Relaxed structures from a DFT study of Co(CH3CH(CH2)NC(CH3)NCH(CH3)CH3) adsorbed on Al/Co-terminated CoAl(110)

They can include metastable forms and reference structures, such as a clean host or a free molecule. Learned potentials proposed many of the starting structures, and made any amorphous part.

A slab (Al56C8Co57H16N2, net moment 3.9 μB), relaxed in rev-vdW-DF2 with the first 56 atoms held:
139
Lattice="13.9062 0 0 -4.6354 11.472 0 0 0 25" pbc="T T F"
Al 0 0 6
Al 6.953 0 6
Co 4.635 0.819 6
Co 11.589 0.819 6
Al 2.318 1.639 6
Al 9.271 1.639 6
Co 0 2.458 6
Co 6.953 2.458 6
Al 4.635 3.278 6
Al 11.589 3.278 6
Co 2.318 4.097 6
Co 9.271 4.097 6
Al 0 4.917 6
Al 6.953 4.917 6
Co -2.318 5.736 6
Co 4.635 5.736 6
Al 2.318 6.555 6
Al 9.271 6.555 6
Co 0 7.375 6
Co 6.953 7.375 6
Al -2.318 8.194 6
Al 4.635 8.194 6
Co 2.318 9.014 6
Co 9.271 9.014 6
Al 0 9.833 6
Al 6.953 9.833 6
Co -2.318 10.653 6
Co 4.635 10.653 6
Al 3.477 0 8.007
Al 10.43 0 8.007
Co 1.159 0.819 8.007
Co 8.112 0.819 8.007
Al 5.794 1.639 8.007
Al 12.747 1.639 8.007
Co 3.477 2.458 8.007
Co 10.43 2.458 8.007
Al 1.159 3.278 8.007
Al 8.112 3.278 8.007
Co -1.159 4.097 8.007
Co 5.794 4.097 8.007
Al 3.477 4.917 8.007
Al 10.43 4.917 8.007
Co 1.159 5.736 8.007
Co 8.112 5.736 8.007
Al -1.159 6.555 8.007
Al 5.794 6.555 8.007
Co 3.477 7.375 8.007
Co 10.43 7.375 8.007
Al 1.159 8.194 8.007
Al 8.112 8.194 8.007
Co -1.159 9.014 8.007
Co 5.794 9.014 8.007
Al -3.477 9.833 8.007
Al 3.477 9.833 8.007
Co 1.159 10.653 8.007
Co 8.112 10.653 8.007
Al 0.004 0.007 10.041
Al 6.96 0.001 10.007
Co 4.638 0.833 9.992
Co 11.592 0.815 9.993
Al 2.317 1.641 10.021
Al 9.27 1.636 10.017
Co 0.007 2.466 10.029
Co 6.953 2.461 9.995
Al 4.629 3.275 10.039
Al 11.575 3.264 9.987
Co 2.311 4.095 10.022
Co 9.268 4.094 9.991
Al 0 4.922 10.014
Al 6.952 4.915 10.012
Co -2.314 5.725 10.004
Co 4.639 5.732 9.993
Al 2.329 6.563 9.995
Al 9.268 6.555 10.012
Co 0.005 7.364 10.007
Co 6.952 7.373 9.993
Al -2.323 8.189 10.005
Al 4.64 8.194 10.019
Co 2.324 9.012 9.997
Co 9.267 9.019 9.992
Al 0.009 9.821 10.003
Al 6.956 9.832 10.012
Co -2.333 10.66 9.991
Co 4.64 10.652 9.994
Co 8.111 0.81 11.939
Co 10.444 2.463 11.931
Co 5.811 4.101 11.948
Co 8.103 5.729 11.938
Co 3.467 7.364 11.936
Co 10.422 7.377 11.93
Co -1.166 8.987 11.918
Co 5.808 9.019 11.939
Co 1.196 10.645 11.929
Co 8.1 10.637 11.95
Co 1.229 0.833 12.041
Co 3.45 2.384 12.027
Co -1.193 4.076 11.962
Co 1.181 5.758 11.982
Al -1.09 11.372 12.007
Al 10.424 0.004 12.129
Al 5.807 1.636 12.115
Al 12.751 1.612 12.11
Al 8.126 3.269 12.13
Al 3.5 4.905 12.1
Al 10.408 4.928 12.115
Al 5.794 6.565 12.13
Al 1.152 8.209 12.145
Al 8.113 8.18 12.134
Al -3.479 9.826 12.115
Al 3.494 9.821 12.134
Al 1.172 3.289 12.168
Al -1.183 6.57 12.161
C 2.122 1.973 13.687
Co -0.021 4.864 13.724
H 1.702 0.897 13.766
H 3.244 1.777 13.767
H -2.362 7.181 14.88
N 0.75 3.633 14.983
H 3.453 4.027 15.016
H 10.441 4.863 15.013
C 1.784 2.632 15.064
N -0.79 5.057 15.588
H 1.443 1.808 15.723
C 3.053 3.243 15.678
H 3.833 2.48 15.824
C -2.083 7.089 15.943
C -0.105 3.982 15.962
C 10.707 4.828 16.081
H -1.149 7.65 16.097
C -1.911 5.622 16.327
H 10.821 3.771 16.364
H -2.88 7.554 16.541
H 2.824 3.704 16.65
H 9.87 5.256 16.653
H -0.729 2.231 17.021
C -0.268 3.208 17.238
H -1.675 5.581 17.409
H 0.708 3.015 17.706
H -0.905 3.736 17.955

A slab (Al56C8Co57H16N2, net moment 3.9 μB), relaxed in rev-vdW-DF2 with the first 56 atoms held:
139
Lattice="13.9062 0 0 -4.6354 11.472 0 0 0 25" pbc="T T F"
Al 0 0 6
Al 6.953 0 6
Co 4.635 0.819 6
Co 11.589 0.819 6
Al 2.318 1.639 6
Al 9.271 1.639 6
Co 0 2.458 6
Co 6.953 2.458 6
Al 4.635 3.278 6
Al 11.589 3.278 6
Co 2.318 4.097 6
Co 9.271 4.097 6
Al 0 4.917 6
Al 6.953 4.917 6
Co -2.318 5.736 6
Co 4.635 5.736 6
Al 2.318 6.555 6
Al 9.271 6.555 6
Co 0 7.375 6
Co 6.953 7.375 6
Al -2.318 8.194 6
Al 4.635 8.194 6
Co 2.318 9.014 6
Co 9.271 9.014 6
Al 0 9.833 6
Al 6.953 9.833 6
Co -2.318 10.653 6
Co 4.635 10.653 6
Al 3.477 0 8.007
Al 10.43 0 8.007
Co 1.159 0.819 8.007
Co 8.112 0.819 8.007
Al 5.794 1.639 8.007
Al 12.747 1.639 8.007
Co 3.477 2.458 8.007
Co 10.43 2.458 8.007
Al 1.159 3.278 8.007
Al 8.112 3.278 8.007
Co -1.159 4.097 8.007
Co 5.794 4.097 8.007
Al 3.477 4.917 8.007
Al 10.43 4.917 8.007
Co 1.159 5.736 8.007
Co 8.112 5.736 8.007
Al -1.159 6.555 8.007
Al 5.794 6.555 8.007
Co 3.477 7.375 8.007
Co 10.43 7.375 8.007
Al 1.159 8.194 8.007
Al 8.112 8.194 8.007
Co -1.159 9.014 8.007
Co 5.794 9.014 8.007
Al -3.477 9.833 8.007
Al 3.477 9.833 8.007
Co 1.159 10.653 8.007
Co 8.112 10.653 8.007
Al 0.002 0 10.002
Al 6.952 0.003 10.022
Co 4.638 0.821 9.994
Co 11.586 0.812 9.982
Al 2.321 1.637 10.018
Al 9.261 1.638 9.998
Co 0 2.466 9.995
Co 6.953 2.465 10.002
Al 4.643 3.282 10.012
Al 11.563 3.26 9.977
Co 2.319 4.106 10.005
Co 9.274 4.108 10.022
Al 0.015 4.932 9.989
Al 6.969 4.922 10.041
Co 4.644 5.735 10.001
Al 9.274 6.546 10.013
Al 2.328 6.56 10.017
Co 0.007 7.372 10.011
Co 6.947 7.368 9.979
Al -2.323 8.186 10.04
Al 4.63 8.194 10.006
Co 2.315 9.013 9.998
Co 9.271 9.007 9.988
Al 0 9.835 10.008
Al 6.94 9.842 10.004
Co -2.317 10.647 9.991
Co 4.627 10.655 9.992
Co 11.579 5.723 10.06
Co 1.152 0.802 11.936
Co 8.129 0.837 11.943
Co 10.419 2.427 11.9
Co 3.502 2.466 11.934
Co -1.137 4.057 11.878
Co 3.49 7.38 11.943
Co -1.138 9.046 11.939
Co 5.758 9.006 11.924
Co 1.144 10.647 11.942
Co 8.122 10.662 11.925
Co 5.799 4.096 11.952
Co 1.137 5.718 12.008
Co 8.253 5.798 12.036
Co 10.354 7.326 12.008
Al 8.034 8.259 12.013
Al 3.472 0.019 12.131
Al 5.812 1.631 12.131
Al 12.743 1.619 12.09
Al 1.202 3.237 12.14
Al 8.127 3.312 12.129
Al 3.482 4.923 12.13
Al 5.833 6.546 12.125
Al -1.183 6.613 12.138
Al 1.168 8.191 12.144
Al -3.481 9.819 12.103
Al 3.46 9.85 12.133
Al 5.8 11.455 12.128
Al 10.545 4.832 12.469
Co -0.23 4.819 13.683
C 9.043 6.722 13.68
H 10.005 7.436 13.658
H 8.313 7.431 14.133
N 10.586 4.992 14.414
H 0.138 1.749 14.834
C 9.445 5.8 14.867
H 8.56 5.178 15.106
N -1.268 4.173 15.177
H 1.437 3.898 15.291
C 11.324 4.33 15.333
H 12.453 1.472 15.572
C -0.45 1.886 15.755
H 10.68 7.305 15.825
C -0.499 3.364 16.15
C 9.8 6.689 16.068
C 0.91 3.949 16.262
H 8.958 7.36 16.296
H 10.808 2.624 16.522
C 10.622 3.709 16.524
H 9.54 3.859 16.461
H 0.027 1.293 16.55
H 0.882 4.999 16.587
H 1.51 3.373 16.982
H 10.021 6.116 16.977
H -0.974 3.449 17.141
H 10.979 4.1 17.488

A slab (Al56C8Co57H16N2, net moment 3.9 μB), relaxed in rev-vdW-DF2 with the first 56 atoms held:
139
Lattice="13.9062 0 0 -4.6354 11.472 0 0 0 25" pbc="T T F"
Al 0 0 6
Al 6.953 0 6
Co 4.635 0.819 6
Co 11.589 0.819 6
Al 2.318 1.639 6
Al 9.271 1.639 6
Co 0 2.458 6
Co 6.953 2.458 6
Al 4.635 3.278 6
Al 11.589 3.278 6
Co 2.318 4.097 6
Co 9.271 4.097 6
Al 0 4.917 6
Al 6.953 4.917 6
Co -2.318 5.736 6
Co 4.635 5.736 6
Al 2.318 6.555 6
Al 9.271 6.555 6
Co 0 7.375 6
Co 6.953 7.375 6
Al -2.318 8.194 6
Al 4.635 8.194 6
Co 2.318 9.014 6
Co 9.271 9.014 6
Al 0 9.833 6
Al 6.953 9.833 6
Co -2.318 10.653 6
Co 4.635 10.653 6
Al 3.477 0 8.007
Al 10.43 0 8.007
Co 1.159 0.819 8.007
Co 8.112 0.819 8.007
Al 5.794 1.639 8.007
Al 12.747 1.639 8.007
Co 3.477 2.458 8.007
Co 10.43 2.458 8.007
Al 1.159 3.278 8.007
Al 8.112 3.278 8.007
Co -1.159 4.097 8.007
Co 5.794 4.097 8.007
Al 3.477 4.917 8.007
Al 10.43 4.917 8.007
Co 1.159 5.736 8.007
Co 8.112 5.736 8.007
Al -1.159 6.555 8.007
Al 5.794 6.555 8.007
Co 3.477 7.375 8.007
Co 10.43 7.375 8.007
Al 1.159 8.194 8.007
Al 8.112 8.194 8.007
Co -1.159 9.014 8.007
Co 5.794 9.014 8.007
Al -3.477 9.833 8.007
Al 3.477 9.833 8.007
Co 1.159 10.653 8.007
Co 8.112 10.653 8.007
Al 6.953 0.002 10.01
Co 4.631 0.828 10.008
Co 11.59 0.822 9.993
Al 2.306 1.628 9.994
Al 9.271 1.641 10.015
Co -0.005 2.458 9.989
Co 6.948 2.464 10.007
Al 4.637 3.273 10.015
Al 11.585 3.278 10.009
Co 2.317 4.096 10.009
Co 9.271 4.101 9.994
Al -0.004 4.917 10.024
Al 6.967 4.923 9.99
Co 4.64 5.732 9.996
Co 11.584 5.735 9.992
Al 2.321 6.558 10.045
Al 9.269 6.558 10.018
Co 0.002 7.369 9.999
Co 6.95 7.381 9.991
Al -2.32 8.194 10.012
Al 4.631 8.19 10.044
Co 2.332 8.995 9.998
Co 9.27 9.013 9.995
Al 0.001 9.835 10.014
Al 6.958 9.839 10.007
Co -2.319 10.65 9.996
Co 4.641 10.652 9.987
Al 9.269 11.47 10.017
Co 1.17 0.823 11.933
Co 8.106 0.828 11.935
Co 10.437 2.47 11.938
Co -1.187 4.088 11.936
Co 8.089 5.733 11.936
Co 10.427 7.383 11.939
Co -1.169 9.013 11.938
Co 5.823 9.047 11.93
Co 1.163 10.663 11.93
Co 8.107 10.652 11.939
Co 3.451 2.443 11.98
Co 5.818 4.116 11.97
Co 1.137 5.742 11.977
Al 10.428 0.023 12.133
Al 12.747 1.632 12.133
Al 1.129 3.27 12.101
Al 8.128 3.27 12.129
Al 10.412 4.926 12.133
Al 3.467 4.956 12.075
Al -1.183 6.556 12.113
Al 5.787 6.575 12.091
Co 3.471 7.38 12.09
Al 1.143 8.224 12.091
Al 8.118 8.193 12.13
Al -3.481 9.839 12.132
Al 3.482 9.859 12.083
Al -1.151 11.456 12.14
Al 5.797 1.635 12.183
Co 4.523 3.45 13.727
H 1.392 5.552 13.942
C 3.83 7.134 14.131
H 4.906 7.158 14.395
H 3.451 8.125 14.434
C 1.665 5.996 14.941
H 5.78 0.509 14.974
N 3.791 4.786 15.008
H 1.182 6.981 15.02
H 7.58 2.339 15.067
C 3.18 6.101 15.077
N 4.982 3.041 15.602
H 1.235 5.314 15.69
C 5.551 0.714 16.033
C 4.513 4.226 15.992
C 7.33 2.506 16.127
H 3.36 6.507 16.095
H 4.49 0.483 16.203
C 5.855 2.172 16.376
H 7.55 3.558 16.366
H 6.165 0.038 16.646
H 7.985 1.864 16.735
H 5.327 5.821 17.177
C 4.774 4.881 17.321
H 5.637 2.317 17.452
H 3.828 5.127 17.826
H 5.362 4.234 17.98

A slab (Al56C8Co57H16N2, net moment 4.2 μB), relaxed in rev-vdW-DF2 with the first 56 atoms held:
139
Lattice="13.9062 0 0 -4.6354 11.472 0 0 0 25" pbc="T T F"
Al 0 0 6
Al 6.953 0 6
Co 4.635 0.819 6
Co 11.589 0.819 6
Al 2.318 1.639 6
Al 9.271 1.639 6
Co 0 2.458 6
Co 6.953 2.458 6
Al 4.635 3.278 6
Al 11.589 3.278 6
Co 2.318 4.097 6
Co 9.271 4.097 6
Al 0 4.917 6
Al 6.953 4.917 6
Co -2.318 5.736 6
Co 4.635 5.736 6
Al 2.318 6.555 6
Al 9.271 6.555 6
Co 0 7.375 6
Co 6.953 7.375 6
Al -2.318 8.194 6
Al 4.635 8.194 6
Co 2.318 9.014 6
Co 9.271 9.014 6
Al 0 9.833 6
Al 6.953 9.833 6
Co -2.318 10.653 6
Co 4.635 10.653 6
Al 3.477 0 8.007
Al 10.43 0 8.007
Co 1.159 0.819 8.007
Co 8.112 0.819 8.007
Al 5.794 1.639 8.007
Al 12.747 1.639 8.007
Co 3.477 2.458 8.007
Co 10.43 2.458 8.007
Al 1.159 3.278 8.007
Al 8.112 3.278 8.007
Co -1.159 4.097 8.007
Co 5.794 4.097 8.007
Al 3.477 4.917 8.007
Al 10.43 4.917 8.007
Co 1.159 5.736 8.007
Co 8.112 5.736 8.007
Al -1.159 6.555 8.007
Al 5.794 6.555 8.007
Co 3.477 7.375 8.007
Co 10.43 7.375 8.007
Al 1.159 8.194 8.007
Al 8.112 8.194 8.007
Co -1.159 9.014 8.007
Co 5.794 9.014 8.007
Al -3.477 9.833 8.007
Al 3.477 9.833 8.007
Co 1.159 10.653 8.007
Co 8.112 10.653 8.007
Al 6.972 0.01 9.99
Co 4.63 0.811 10.02
Co 11.586 0.816 9.987
Al 9.28 1.644 10.007
Al 2.33 1.653 10.007
Co 0.012 2.451 10.003
Co 6.955 2.459 9.992
Al 4.634 3.276 10.019
Al 11.591 3.281 10.01
Co 2.32 4.091 10.014
Co 9.271 4.094 9.995
Al -0.001 4.92 10.019
Al 6.953 4.913 10.019
Co -2.319 5.742 9.998
Co 4.638 5.726 9.999
Al 9.27 6.546 10.012
Al 2.319 6.556 10.01
Co -0.021 7.395 10.014
Co 6.956 7.37 9.993
Al -2.313 8.202 10.044
Al 4.64 8.186 10.011
Co 2.316 9.028 9.981
Co 9.262 8.997 9.973
Al 6.949 9.826 10.005
Co -2.307 10.671 10.036
Co 4.645 10.653 9.986
Al 9.249 11.457 9.971
Al -0.007 9.832 10.077
Co 1.147 0.792 11.913
Co 8.149 0.822 11.909
Co 10.438 2.457 11.937
Co -1.164 4.095 11.935
Co 5.795 4.077 11.947
Co 1.165 5.743 11.936
Co 8.118 5.727 11.941
Co 3.494 7.35 11.934
Co 10.405 7.351 11.946
Co 5.815 9.002 11.937
Co 8.103 10.649 11.916
Co 3.452 2.415 12.028
Al -3.526 9.797 12.004
Co 1.304 10.661 11.964
Al 5.804 1.633 12.078
Al 12.739 1.648 12.086
Al 8.121 3.273 12.132
Al 3.473 4.901 12.145
Al 10.431 4.902 12.136
Al -1.16 6.545 12.138
Al 5.802 6.542 12.133
Al 1.202 8.181 12.075
Al 8.104 8.183 12.13
Co -1.139 9.004 12.109
Al 3.538 9.794 12.077
Al 5.807 11.468 12.131
Al 1.139 3.311 12.185
Al -1.071 11.432 12.243
Co 2.161 1.461 13.737
N -1.086 10.231 13.84
C 1.244 11.024 13.946
H 5.648 0.582 14.299
H 2.233 10.816 14.389
H 0.56 9.059 14.559
C 0.219 10.111 14.616
H 13.125 0.778 14.665
C -2.188 10.239 14.719
H 10.381 8.569 14.945
N -2.785 11.383 14.948
H -1.815 8.182 15.172
H 0.224 2.032 15.45
C -2.58 8.942 15.377
C -0.254 1.045 15.592
H 9.521 10.48 16.009
C -3.866 11.452 15.964
C 0.112 10.488 16.1
H 4.364 0.039 16.226
H 12.907 1.148 16.394
H -2.725 9.043 16.462
H 1.126 10.453 16.525
H -0.509 9.797 16.688
C 1.4 0.289 17.326
H 1.922 1.257 17.288
H -2.508 10.995 17.629
H 0.618 0.349 18.096
